Relaxed crystal structures

Er2Fe3Si5 (P4/mnc), relaxed in r2SCAN:
{"group": "P4/mnc", "cell": {"a": 10.271, "c": 5.428}, "sites": [["Er", "8h", 0.0689, 0.2373, 0], ["Fe", "4d", 0, 0.5, 0.25], ["Fe", "8h", 0.3547, 0.6237, 0], ["Si", "4e", 0, 0, 0.2681], ["Si", "8g", 0.1776, 0.6776, 0.25], ["Si", "8h", 0.1791, 0.4788, 0]]}

YFeSi3 (I4mm), relaxed in r2SCAN:
{"group": "I4mm", "cell": {"a": 4.033, "c": 9.622}, "sites": [["Y", "2a", 0, 0, 0], ["Fe", "2a", 0, 0, 0.3416], ["Si", "2a", 0, 0, 0.5689], ["Si", "4b", 0, 0.5, 0.2432]]}
